Relaxed crystal structures

Fe2Be3Zn (R-3m), relaxed in PBE:
{"group": "R-3m", "cell": {"a": 4.343, "c": 10.815}, "sites": [["Fe", "6c", 0, 0, 0.3798], ["Be", "9d", 0.5, 0, 0.5], ["Zn", "3a", 0, 0, 0]]}
